Relaxed surfaces of Pb3As2S8 (R-3c)

Miller indices refer to the conventional cell with roughly a = 9.3 Å, c = 27.8 Å. A slab's termination, or an adsorbate's site, needn't be the most stable one. Unless it was free, the lattice is the bulk crystal's, which may come from another functional.

A (11-20) slab (12 As, 18 Pb and 48 S atoms), relaxed in r2SCAN:
78
Lattice="10.6492 0 0 2.5929 13.8736 0 0 0 29.6192" pbc="T T F"
Pb 5.973 3.468 7.706
S 5.607 9.449 8.159
S 8.932 11.361 8.159
S 5.364 1.021 8.929
S 6.581 5.916 8.929
Pb 8.296 8.437 9.013
Pb 6.243 12.373 9.013
S 8.326 2.979 9.206
S 3.62 3.958 9.206
S 2.056 0.828 10.236
As 3.849 2.009 10.174
As 8.097 4.928 10.174
S 9.89 6.109 10.236
As 4.937 9.23 10.19
As 9.602 11.58 10.19
S 3.182 8.013 10.486
S 11.357 12.798 10.486
S 9.978 9.578 10.949
S 4.561 11.232 10.949
S 6.625 8.348 11.323
S 7.914 12.463 11.323
Pb 7.352 1.323 11.526
Pb 4.594 5.614 11.526
Pb 1.945 10.405 12.015
S 4.587 2.286 12.186
S 7.359 4.651 12.186
S 9.925 2.287 12.684
S 2.02 4.649 12.684
Pb 1.952 1.167 13.255
Pb 9.994 5.77 13.255
Pb 7.269 10.405 13.333
S 11.847 8.114 13.627
S 2.691 12.696 13.627
S 4.45 9.681 14.136
S 10.088 11.129 14.136
S 7.237 1.091 14.693
As 9.126 2.189 14.709
As 2.82 4.748 14.709
S 4.709 5.846 14.693
S 8.533 8.028 14.926
As 10.422 9.125 14.91
As 4.116 11.685 14.91
S 6.005 12.783 14.926
S 3.154 2.745 15.483
S 8.792 4.192 15.483
S 10.551 1.177 15.992
S 1.395 5.76 15.992
Pb 5.973 3.468 16.286
Pb 3.248 8.103 16.364
Pb 11.291 12.707 16.364
S 11.222 9.224 16.935
S 3.317 11.586 16.935
S 5.883 9.223 17.433
S 8.655 11.587 17.433
Pb 0.648 3.468 17.604
Pb 8.648 8.26 18.094
Pb 5.89 12.551 18.094
S 5.328 1.411 18.296
S 6.617 5.526 18.296
S 8.682 2.641 18.67
S 3.264 4.296 18.67
S 1.886 1.076 19.133
S 10.06 5.861 19.133
As 3.64 2.293 19.429
As 8.305 4.644 19.429
S 3.353 7.765 19.383
As 5.145 8.945 19.445
As 9.393 11.865 19.445
S 11.186 13.046 19.383
S 9.623 9.916 20.413
S 4.916 10.895 20.413
Pb 6.999 1.501 20.607
Pb 4.947 5.436 20.607
S 6.661 7.958 20.69
S 7.878 12.852 20.69
S 4.31 2.513 21.46
S 7.635 4.424 21.46
Pb 7.269 10.405 21.913

A (10-11) slab (8 As, 12 Pb and 32 S atoms), relaxed in r2SCAN with the first 26 atoms held:
52
Lattice="9.2625 0 0 -4.6312 9.5895 0 0 0 30.9125" pbc="T T F"
S -0.751 5.45 12.008
Pb 1.484 7.35 12.147
S 4.631 7.46 12.223
S 5.907 0.795 12.488
As 4.631 5.359 12.833
S 2.604 4.755 13.324
Pb 7.6 2.957 13.53
S 2.604 1.158 13.737
As 4.631 0.554 14.228
S 5.907 5.118 14.573
S 0 8.042 14.838
Pb -3.147 8.153 14.913
S 8.511 0.463 15.053
S 5.382 1.774 15.86
Pb 3.147 3.673 15.999
S 0 3.784 16.074
S 3.355 6.708 16.339
As 0 1.683 16.684
S 2.027 1.079 17.175
Pb 1.663 8.87 17.382
S -2.604 7.071 17.589
As 4.631 6.467 18.08
S 7.986 1.442 18.425
S 4.631 4.366 18.69
Pb -1.484 4.476 18.765
S 0.751 6.376 18.904
S -1.373 7.926 7.43
Pb 0.788 6.114 7.548
S 4.403 1.611 8.49
S -1.145 4.414 8.669
As -0.368 9.143 8.935
S 1.584 8.146 9.2
S 2.072 4.752 9.825
Pb -2.728 6.544 9.978
As 0.092 4.121 10.444
S -1.432 8.86 10.834
Pb 3.176 2.235 11.049
S 0.085 2.121 11.195
S 5.421 4.108 11.242
S 4.546 0.116 19.718
S 3.842 7.718 19.67
Pb 1.455 0.002 19.864
S 1.432 2.966 20.079
As -0.092 7.705 20.469
Pb 2.728 5.282 20.935
S -2.072 7.074 21.087
S -1.584 3.68 21.713
As 0.368 2.683 21.978
S 1.145 7.412 22.243
S 0.228 0.626 22.422
Pb -0.788 5.713 23.365
S 1.373 3.9 23.483

A (10-14) slab (8 As, 12 Pb and 32 S atoms), relaxed in r2SCAN with the first 22 atoms held:
52
Lattice="9.2625 0 0 0 14.1138 0 0 0 24.888" pbc="T T F"
As 4.631 5.161 10.548
As 4.631 12.218 10.548
S 0 1.447 10.764
Pb 3.147 1.58 10.767
S 0 8.504 10.764
Pb 6.115 8.637 10.767
S 2.604 4.923 11.289
S 6.659 11.98 11.289
S 5.907 5.909 12.138
S 3.355 12.966 12.138
Pb 7.6 3.528 12.444
Pb 1.663 10.585 12.444
S 5.907 1.148 12.75
S 3.355 8.205 12.75
S 2.604 2.134 13.599
S 6.659 9.191 13.599
Pb 3.147 5.476 14.121
S 0 5.61 14.124
Pb 6.115 12.533 14.121
S 0 12.667 14.124
As 4.631 1.896 14.34
As 4.631 8.953 14.34
S 8.006 1.981 7.444
S 1.307 9.027 7.528
Pb 6.637 4.327 7.649
S 2.134 2.759 8.247
S 7.313 10.224 8.267
S 4.663 6.609 8.927
As 0.15 2.672 8.961
As 0.053 9.911 9.015
Pb 7.648 13.052 8.978
S 4.685 13.718 8.997
Pb 1.584 6.754 9.132
S 8.631 4.737 9.455
S 5.429 3.246 9.834
S 0.789 11.792 9.832
S 3.903 10.28 9.958
S 5.359 3.834 14.93
S 8.474 2.322 15.056
S 3.833 10.868 15.054
S 0.631 9.377 15.433
Pb 7.678 7.36 15.756
S 4.578 0.395 15.891
Pb 1.614 1.062 15.91
As 9.209 4.202 15.873
As 9.112 11.442 15.927
S 4.599 7.504 15.961
S 1.949 3.89 16.621
S 7.128 11.355 16.641
Pb 2.626 9.787 17.238
S 7.956 5.086 17.36
S 1.256 12.133 17.444
